Relaxed surfaces of SrHfZr2N4 (R3m)

Miller indices refer to the conventional cell with roughly a = 3.3 Å, c = 33.7 Å. A slab's termination, or an adsorbate's site, needn't be the most stable one. Unless it was free, the lattice is the bulk crystal's, which may come from another functional.

A (0001) slab (2 Hf, 8 N, 2 Sr and 4 Zr atoms), relaxed in r2SCAN with the first 6 atoms held:
16
Lattice="3.2827 0 0 0 5.6858 0 0 0 26.6168" pbc="T T F"
N 0 0 11.988
N 1.641 2.843 11.988
Zr 1.641 0.948 13.298
Zr 0 3.791 13.298
N 0 1.895 14.658
N 1.641 4.738 14.658
Sr 0 5.579 7.825
N 1.641 0.882 9.457
N 0 3.844 9.597
Zr 0 1.941 10.53
Zr 1.641 4.719 10.665
Hf 1.641 2.864 15.944
Hf 0 5.644 16.079
N 0 3.741 16.985
N 1.641 1.005 17.105
Sr 0 2.016 18.782

A (0001) slab (1 Hf, 4 N, 1 Sr and 2 Zr atoms), relaxed in r2SCAN with the first 3 atoms held:
8
Lattice="3.2827 0 0 -1.6414 2.8429 0 0 0 24.7849" pbc="T T F"
Zr 0 1.895 10.644
N 0 0 11.988
Zr 1.641 0.948 13.298
Sr 0 0 7.796
N 1.641 0.948 9.417
N 0 1.895 14.485
Hf 0 0 16.14
N 1.641 0.948 16.848

A (01-18) slab (5 Hf, 20 N, 5 Sr and 10 Zr atoms), relaxed in r2SCAN with the first 8 atoms held:
40
Lattice="3.2827 0 0 0 13.5385 0 0 0 25.2701" pbc="T T F"
N 0 0.34 12.411
Zr 1.641 9.149 12.646
N 0 10.806 12.622
Hf 1.641 12.419 12.569
Sr 1.641 2.388 12.651
Zr 1.641 5.888 12.73
N 0 7.533 12.697
N 0 4.388 12.859
Sr 1.641 5.676 7.675
N 0 3.438 7.78
N 0 0.387 7.987
Hf 1.641 2.09 7.992
N 0 10.76 7.959
N 0 7.641 8.089
Zr 1.641 12.3 8.123
Zr 1.641 9.147 8.199
N 1.641 1.952 10.062
Hf 0 0.461 10.262
Sr 0 4.038 10.278
Zr 0 7.452 10.345
Zr 0 10.751 10.323
N 1.641 12.423 10.29
N 1.641 5.991 10.412
N 1.641 9.102 10.353
N 1.641 12.29 14.836
Hf 0 10.876 14.931
Sr 0 0.746 15.034
Zr 0 4.316 15.049
N 1.641 5.908 15.026
Zr 0 7.525 14.965
N 1.641 9.229 14.965
N 1.641 2.77 15.253
Hf 1.641 9.176 17.067
N 0 10.644 17.147
Zr 1.641 6.006 17.187
Zr 1.641 2.673 17.344
N 0 7.618 17.323
N 0 4.403 17.367
N 0 1.268 17.541
Sr 1.641 12.648 17.646

A (0 1 -1 11) slab (10 Hf, 40 N, 10 Sr and 20 Zr atoms), relaxed in r2SCAN with the first 30 atoms held:
80
Lattice="6.5654 0 0 1.6414 15.3126 0 0 0 25.8124" pbc="T T F"
N 3.283 6.381 11.048
N 6.565 6.381 11.048
Hf 1.641 7.983 11.244
Hf 4.924 7.983 11.244
N 3.283 9.449 11.312
N 6.565 9.449 11.312
Sr 1.641 11.436 11.865
Sr 4.924 11.436 11.865
N 3.283 13.38 12.378
N 6.565 13.38 12.378
Zr 1.641 14.883 12.481
Zr 4.924 14.883 12.481
N 1.641 1.2 12.702
N 4.924 1.2 12.702
Zr 3.283 2.804 12.899
Zr 6.565 2.804 12.899
N 1.641 4.446 13.131
N 4.924 4.446 13.131
Hf 3.283 6.048 13.326
Hf 6.565 6.048 13.326
N 1.641 7.514 13.395
N 4.924 7.514 13.395
Sr 3.283 9.501 13.947
Sr 6.565 9.501 13.947
N 1.641 11.445 14.46
N 4.924 11.445 14.46
Zr 3.283 12.947 14.563
Zr 6.565 12.947 14.563
N 1.641 14.577 14.784
N 4.924 14.577 14.784
Sr 6.565 0.632 7.143
N 1.592 2.13 8.266
N 4.973 2.13 8.266
Zr 3.282 3.428 8.475
N 1.655 5.137 8.52
N 4.911 5.137 8.521
Zr 6.566 3.585 8.562
Zr 3.283 6.606 8.889
Zr 6.565 6.646 8.901
N 1.639 8.25 9.012
N 4.926 8.245 9.015
Hf 3.281 9.9 9.275
Hf 6.568 9.907 9.277
N 1.643 11.255 9.328
N 4.923 11.256 9.305
Sr 3.297 13.382 9.448
Sr 6.552 13.384 9.454
N 6.565 0.01 10.185
N 3.283 0.006 10.313
Zr 1.648 1.426 10.316
Zr 4.917 1.427 10.316
N 3.283 3.106 10.611
N 6.565 3.107 10.657
Zr 1.646 4.766 10.849
Zr 4.919 4.766 10.849
Zr 1.636 0.836 14.935
Zr 4.929 0.836 14.936
N 3.283 2.522 15.166
N 6.565 2.532 15.211
Hf 1.639 4.216 15.472
Hf 4.927 4.214 15.472
N 3.283 5.586 15.517
N 6.565 5.592 15.465
Sr 1.637 7.545 16.429
Sr 4.927 7.541 16.42
N 3.281 9.627 16.477
N 6.567 9.622 16.507
Zr 1.643 11.026 16.549
Zr 4.922 11.017 16.547
N 3.284 12.695 16.841
N 6.565 12.7 16.837
Zr 1.641 14.32 16.922
Zr 4.924 14.279 16.913
Hf 3.283 2.067 17.217
N 1.628 0.546 17.261
N 4.938 0.545 17.26
Hf 6.566 2.217 17.296
N 1.69 3.494 17.492
N 4.876 3.493 17.492
Sr 3.284 4.907 18.81

A (0001) slab (3 Hf, 12 N, 3 Sr and 6 Zr atoms), relaxed in r2SCAN with the first 9 atoms held:
24
Lattice="5.6858 0 0 2.8429 4.9241 0 0 0 26.6168" pbc="T T F"
N 0 0 11.988
N 2.843 1.641 11.988
N 5.686 3.283 11.988
Zr 3.791 0 13.298
Zr 0.948 1.641 13.298
Zr 3.791 3.283 13.298
N 1.895 0 14.658
N 4.738 1.641 14.658
N 1.895 3.283 14.658
Sr 5.685 0.004 7.838
Sr 2.846 1.643 7.838
N 3.823 0.055 9.487
N 0.984 1.584 9.487
N 3.723 3.285 9.487
Zr 7.542 3.283 10.642
Zr 4.758 4.89 10.642
Zr 4.757 1.674 10.653
Hf 2.803 1.641 16.058
Hf 5.706 3.318 16.071
Hf 2.863 4.89 16.058
N 3.826 0.062 17.019
N 6.562 1.641 17.019
N 3.826 3.221 17.019
Sr 4.734 1.634 18.786
